Relaxed structures: P-62m Pd2Si(11-21) on Fddd TiSi2(001)

3 cells of Pd2Si(11-21) on 8 of TiSi2(001), with [11-2-6] along [100]; the film is strained by +0.4% and −2.1% in the plane and +1.4% along its normal. The learned potential PET-MAD placed the film on the substrate, for up to three pairs of terminations. DFT then relaxed up to 6 Å on each side of the interface, with the rest of the substrate held and the rest of the film rigid, and the same atoms of each slab alone.

The interface (90 Pd, 141 Si and 48 Ti atoms), relaxed in r2SCAN+rVV10:
279
Lattice="-4.7981 8.2623 0 -11.8287 -12.3935 0 0 0 38.4" pbc="T T F"
Si -11.853 -9.752 7.704
Ti -9.475 -8.264 7.68
Si -11.846 -6.775 7.702
Si -7.09 -6.775 7.702
Si -14.252 -5.621 7.704
Si -9.495 -5.621 7.704
Ti -11.874 -4.132 7.68
Ti -7.118 -4.132 7.68
Si -14.245 -2.644 7.702
Si -9.489 -2.644 7.702
Si -4.733 -2.644 7.702
Si -11.894 -1.49 7.704
Si -7.138 -1.49 7.704
Si -2.381 -1.49 7.704
Ti -9.517 -0.001 7.68
Ti -4.761 -0.001 7.68
Ti -0.004 -0.001 7.68
Si -7.131 1.488 7.702
Si -2.375 1.488 7.702
Si -9.537 2.642 7.704
Si -4.78 2.642 7.704
Ti -7.16 4.13 7.68
Ti -2.403 4.13 7.68
Si -4.774 5.619 7.702
Si -11.808 -11.018 9.811
Si -9.494 -9.642 9.81
Ti -11.851 -8.263 9.783
Si -14.207 -6.886 9.811
Si -9.45 -6.886 9.811
Si -11.893 -5.511 9.81
Si -7.137 -5.511 9.81
Ti -14.25 -4.132 9.783
Ti -9.493 -4.132 9.783
Ti -4.737 -4.132 9.783
Si -11.85 -2.755 9.811
Si -7.093 -2.755 9.811
Si -9.536 -1.38 9.81
Si -4.78 -1.379 9.81
Ti -11.892 0 9.783
Ti -7.136 0 9.783
Ti -2.379 0 9.783
Si -9.492 1.376 9.811
Si -4.736 1.376 9.811
Si -7.179 2.752 9.81
Si -2.422 2.752 9.81
Ti -4.778 4.131 9.783
Si -7.135 5.507 9.811
Si -4.821 6.883 9.81
Si -10.634 -8.924 11.916
Si -13.07 -7.602 11.916
Si -8.313 -7.602 11.916
Ti -10.672 -6.197 11.918
Ti -5.915 -6.197 11.918
Si -13.033 -4.793 11.916
Si -8.277 -4.793 11.916
Si -15.469 -3.47 11.916
Si -10.712 -3.47 11.916
Si -5.956 -3.47 11.916
Ti -13.071 -2.066 11.918
Ti -8.314 -2.066 11.918
Ti -3.558 -2.066 11.918
Si -10.676 -0.661 11.916
Si -5.919 -0.661 11.916
Si -1.163 -0.661 11.916
Si -8.355 0.661 11.916
Si -3.598 0.661 11.916
Ti -5.957 2.065 11.918
Ti -1.2 2.065 11.918
Si -8.318 3.47 11.916
Si -3.562 3.47 11.916
Si -5.998 4.792 11.916
Ti -3.6 6.197 11.918
Ti -10.654 -10.324 14.007
Si -13.018 -8.92 14.031
Si -10.672 -7.603 14.046
Ti -13.046 -6.197 14.007
Ti -8.293 -6.189 14.018
Si -15.397 -4.813 14.036
Si -10.656 -4.799 14.035
Si -5.908 -4.787 14.024
Si -13.104 -3.458 14.028
Si -8.336 -3.461 14.037
Si -3.578 -3.463 14.036
Ti -10.704 -2.056 14.034
Ti -5.942 -2.057 14.039
Si -8.282 -0.664 14.045
Si -3.528 -0.662 14.05
Si -10.751 0.672 14.038
Si -5.966 0.657 14.048
Si -1.216 0.662 14.045
Ti -8.332 2.063 14.02
Ti -3.568 2.059 14.031
Si -5.937 3.457 14.028
Si -3.611 4.787 14.043
Ti -5.975 6.187 14.02
Si -13.056 -0.653 14.06
Si -11.851 -9.641 16.108
Si -11.844 -6.851 16.115
Si -14.27 -5.579 16.141
Si -9.51 -5.524 16.141
Si -14.242 -2.712 16.131
Si -9.484 -2.745 16.15
Si -9.596 2.749 16.111
Si -4.798 2.743 16.139
Ti -7.146 4.127 16.148
Si -7.069 -6.845 16.177
Ti -16.604 -4.163 16.162
Ti -11.888 -4.112 16.15
Ti -7.112 -4.123 16.171
Si -4.708 -2.728 16.162
Si -11.926 -1.403 16.192
Si -7.147 -1.375 16.218
Si -2.384 -1.41 16.166
Ti -9.519 0.019 16.154
Ti -4.743 -0.019 16.219
Si -7.108 1.374 16.166
Si -2.369 1.407 16.183
Ti -2.393 4.123 16.215
Si -4.747 5.51 16.151
Ti -9.467 -8.248 16.253
Si -11.873 -10.917 18.162
Ti -11.847 -8.234 18.198
Si -11.79 -5.565 18.178
Ti -14.303 -4.128 18.179
Si -9.567 -1.381 18.217
Si -7.356 2.704 18.21
Ti -9.573 -4.124 18.294
Ti -4.752 -4.134 18.302
Si -7.193 -2.818 18.306
Ti -11.902 -0.006 18.299
Ti -2.25 0.019 18.312
Si -4.842 1.442 18.277
Si -9.521 1.513 18.258
Ti -4.802 4.09 18.29
Si -7.13 5.49 18.323
Si -4.784 6.769 18.312
Si -14.349 -6.913 18.441
Si -9.541 -6.745 18.388
Si -7.177 -5.525 18.358
Si -12.079 -2.776 18.36
Si -4.487 -1.465 18.371
Ti -7.175 -0.004 18.407
Si -2.243 2.705 18.36
Si -9.421 -9.733 18.48
Pd -12.634 -6.401 20.286
Pd -5.872 -2.259 20.274
Pd -10.694 -2.188 20.287
Si -8.313 -1.661 20.261
Pd -3.55 1.952 20.303
Pd -6.266 2.501 20.32
Pd -10.875 -11.023 20.356
Si -10.703 -8.508 20.389
Si -7.465 -6.981 20.418
Si -14.783 -5.22 20.366
Si -5.237 0.148 20.355
Pd -9.882 0.447 20.41
Si -5.841 4.956 20.438
Pd -3.179 -0.919 20.643
Pd -12.96 -9.163 20.728
Pd -5.928 -5.126 20.659
Pd -8.425 -4.006 20.662
Pd -12.991 -3.679 20.733
Pd -8.184 4.563 20.691
Pd -13.239 -0.908 20.811
Pd -3.445 4.805 20.81
Pd -5.16 7.154 21.119
Pd -9.7 -6.545 21.165
Si -10.823 -4.424 21.283
Si -1.562 0.951 21.305
Si -8.546 2.276 21.298
Pd -7.3 0.109 21.395
Si -11.087 -0.681 22.449
Si -4.697 3.03 22.427
Si -13.382 -7.616 22.574
Si -6.969 -4.001 22.646
Si -14.15 -2.587 22.592
Si -3.87 -2.195 22.631
Pd -11.093 -8.58 22.821
Pd -7.296 -6.454 22.808
Pd -14.488 -5.065 22.787
Pd -8.875 -1.775 22.784
Pd -4.874 0.574 22.815
Pd -6.368 5.142 22.823
Pd -11.661 -11.319 23.095
Pd -11.813 -5.852 23.064
Pd -6.936 2.44 23.134
Pd -9.271 -4.509 23.23
Pd -4.622 -4.478 23.189
Pd -11.659 -2.999 23.16
Pd -2.289 -0.443 23.213
Pd -9.456 0.959 23.17
Pd -2.387 2.38 23.154
Pd -6.054 -2.012 23.518
Pd -13.177 -0.678 23.634
Pd -3.679 4.822 23.647
Si -9.634 -6.827 23.715
Si -4.894 6.968 23.709
Si -7.262 0.088 23.777
Si -12.076 -9.857 24.966
Si -12.872 -4.789 24.954
Si -9.728 -2.963 24.99
Si -3.389 0.71 24.993
Si -10.525 2.058 25.016
Si -7.363 3.899 25
Pd -13.099 -7.358 25.123
Pd -14.526 -2.667 25.136
Pd -10.773 -0.526 25.132
Pd -5.011 2.82 25.132
Pd -7.341 -4.031 25.161
Pd -3.654 -1.889 25.15
Pd -10.456 -8.208 25.543
Pd -7.966 -6.762 25.542
Pd -15.108 -5.385 25.542
Pd -8.112 -1.323 25.543
Pd -5.623 0.123 25.542
Pd -5.769 5.562 25.543
Pd -10.439 -5.367 25.607
Pd -0.954 0.141 25.607
Pd -8.095 1.518 25.607
Pd -4.687 -4.351 26.074
Pd -11.829 -2.974 26.074
Si -5.924 -2.222 26.089
Si -13.066 -0.845 26.089
Pd -2.344 2.534 26.074
Si -3.581 4.663 26.089
Si -11.6 -6.995 27.272
Si -8.447 -5.168 27.273
Si -15.588 -3.791 27.273
Si -2.115 -1.487 27.272
Si -9.256 -0.11 27.272
Si -6.103 1.717 27.273
Pd -11.797 -9.539 27.613
Pd -6.138 -6.255 27.613
Pd -13.28 -4.878 27.613
Pd -9.454 -2.653 27.613
Pd -3.795 0.631 27.613
Pd -7.11 4.232 27.613
Pd -13.822 -7.583 27.891
Pd -6.833 -3.531 27.893
Pd -13.975 -2.154 27.893
Pd -4.336 -2.075 27.891
Pd -11.478 -0.698 27.891
Pd -4.49 3.354 27.893
Pd -9.163 -7.576 27.994
Pd -6.819 -0.691 27.994
Pd -4.476 6.195 27.994
Pd -10.565 -5.149 28.359
Pd -1.079 0.359 28.359
Pd -8.221 1.736 28.359
Si -4.633 -4.431 28.582
Si -11.775 -3.054 28.582
Si -2.29 2.454 28.582
Si -10.215 -9.408 29.836
Pd -11.808 -7.261 29.784
Si -14.181 -6.174 29.833
Pd -8.114 -5.125 29.782
Pd -15.256 -3.748 29.782
Si -7.872 -2.523 29.836
Pd -2.322 -1.753 29.784
Si -4.696 -0.666 29.833
Pd -9.464 -0.376 29.784
Si -11.838 0.711 29.833
Pd -5.771 1.76 29.782
Si -5.528 4.363 29.836
Pd -5.473 -2.981 30.296
Pd -12.614 -1.604 30.296
Pd -3.129 3.904 30.296
Pd -12.438 -9.999 30.363
Pd -12.562 -4.539 30.365
Pd -10.095 -3.114 30.363
Pd -3.077 0.969 30.365
Pd -10.218 2.347 30.365
Pd -7.751 3.771 30.363
Pd -9.206 -7.497 30.81
Si -10.381 -5.468 30.769
Pd -6.862 -0.612 30.81
Si -0.895 0.04 30.769
Si -8.037 1.417 30.769
Pd -4.518 6.273 30.81

The strained slab of P-62m Pd2Si(11-21) alone (90 Pd and 45 Si atoms), relaxed in r2SCAN+rVV10:
135
Lattice="-4.7981 8.2623 0 -11.8287 -12.3935 0 0 0 24" pbc="T T F"
Si -10.567 -8.908 6.841
Si -7.301 -7.044 6.847
Pd -12.28 -6.681 6.825
Si -14.443 -5.667 6.847
Pd -8.387 -4.402 6.827
Pd -15.529 -3.025 6.827
Si -8.223 -2.023 6.842
Pd -2.795 -1.173 6.825
Si -4.958 -0.159 6.846
Pd -9.937 0.204 6.825
Pd -6.044 2.483 6.827
Si -5.88 4.862 6.842
Pd -5.819 -2.439 7.087
Pd -12.96 -1.062 7.087
Pd -3.475 4.447 7.087
Pd -12.834 -9.378 7.167
Pd -5.784 -5.295 7.17
Pd -12.925 -3.918 7.17
Pd -10.49 -2.493 7.167
Pd -3.44 1.591 7.171
Pd -8.147 4.393 7.167
Si -10.759 -4.822 7.349
Si -1.274 0.686 7.349
Si -8.415 2.063 7.349
Pd -9.544 -6.911 7.615
Pd -7.2 -0.025 7.615
Pd -4.857 6.86 7.615
Si -13.434 -7.596 8.774
Si -7.017 -3.892 8.782
Si -14.158 -2.515 8.783
Si -3.949 -2.088 8.774
Si -11.091 -0.711 8.774
Si -4.673 2.993 8.782
Pd -11.197 -8.568 9.27
Pd -7.295 -6.318 9.267
Pd -14.437 -4.941 9.267
Pd -8.853 -1.683 9.27
Pd -4.952 0.567 9.267
Pd -6.509 5.203 9.27
Pd -11.689 -11.311 9.445
Pd -11.807 -5.846 9.45
Pd -9.346 -4.426 9.445
Pd -2.322 -0.338 9.45
Pd -9.464 1.039 9.45
Pd -7.002 2.46 9.445
Pd -4.653 -4.388 9.635
Pd -11.795 -3.011 9.635
Pd -2.309 2.497 9.635
Pd -6.075 -1.982 9.917
Pd -13.216 -0.605 9.917
Pd -3.731 4.903 9.917
Si -9.64 -6.758 10.085
Si -7.297 0.128 10.085
Si -4.953 7.013 10.085
Si -12.077 -9.838 11.314
Si -12.88 -4.785 11.323
Si -9.733 -2.952 11.314
Si -3.394 0.723 11.323
Si -10.536 2.1 11.323
Si -7.389 3.933 11.314
Pd -13.137 -7.391 11.425
Pd -7.354 -4.027 11.432
Pd -14.496 -2.65 11.432
Pd -3.652 -1.882 11.425
Pd -10.793 -0.505 11.425
Pd -5.011 2.858 11.432
Pd -10.464 -8.189 11.895
Pd -7.974 -6.742 11.894
Pd -15.116 -5.365 11.894
Pd -8.12 -1.304 11.895
Pd -5.631 0.143 11.894
Pd -5.777 5.582 11.895
Pd -10.447 -5.348 11.959
Pd -0.962 0.161 11.959
Pd -8.103 1.538 11.959
Pd -4.695 -4.332 12.426
Pd -11.837 -2.955 12.426
Si -5.932 -2.203 12.441
Si -13.074 -0.825 12.441
Pd -2.352 2.554 12.426
Si -3.589 4.683 12.441
Si -11.608 -6.976 13.624
Si -8.455 -5.149 13.626
Si -15.597 -3.772 13.626
Si -2.123 -1.467 13.624
Si -9.264 -0.09 13.624
Si -6.111 1.737 13.626
Pd -11.805 -9.519 13.965
Pd -6.146 -6.235 13.965
Pd -13.288 -4.858 13.965
Pd -9.462 -2.634 13.965
Pd -3.803 0.65 13.965
Pd -7.118 4.251 13.965
Pd -13.829 -7.564 14.243
Pd -6.841 -3.512 14.246
Pd -13.983 -2.134 14.246
Pd -4.344 -2.056 14.243
Pd -11.486 -0.679 14.243
Pd -4.498 3.374 14.246
Pd -9.171 -7.557 14.346
Pd -6.827 -0.671 14.346
Pd -4.484 6.214 14.346
Pd -10.572 -5.13 14.711
Pd -1.087 0.378 14.711
Pd -8.229 1.756 14.711
Si -4.641 -4.411 14.934
Si -11.783 -3.034 14.934
Si -2.298 2.474 14.934
Pd -11.816 -7.242 16.136
Pd -8.122 -5.106 16.134
Pd -15.264 -3.729 16.134
Pd -2.33 -1.734 16.136
Pd -9.472 -0.357 16.136
Pd -5.779 1.78 16.134
Si -10.223 -9.388 16.188
Si -14.189 -6.155 16.185
Si -7.88 -2.503 16.188
Si -4.704 -0.647 16.185
Si -11.846 0.73 16.185
Si -5.536 4.382 16.188
Pd -5.481 -2.962 16.648
Pd -12.622 -1.585 16.648
Pd -3.137 3.923 16.648
Pd -12.446 -9.98 16.715
Pd -12.57 -4.519 16.717
Pd -10.103 -3.095 16.715
Pd -3.085 0.989 16.717
Pd -10.226 2.366 16.717
Pd -7.759 3.791 16.715
Si -10.389 -5.448 17.121
Si -0.903 0.06 17.121
Si -8.045 1.437 17.121
Pd -9.213 -7.478 17.162
Pd -6.87 -0.592 17.162
Pd -4.526 6.293 17.162
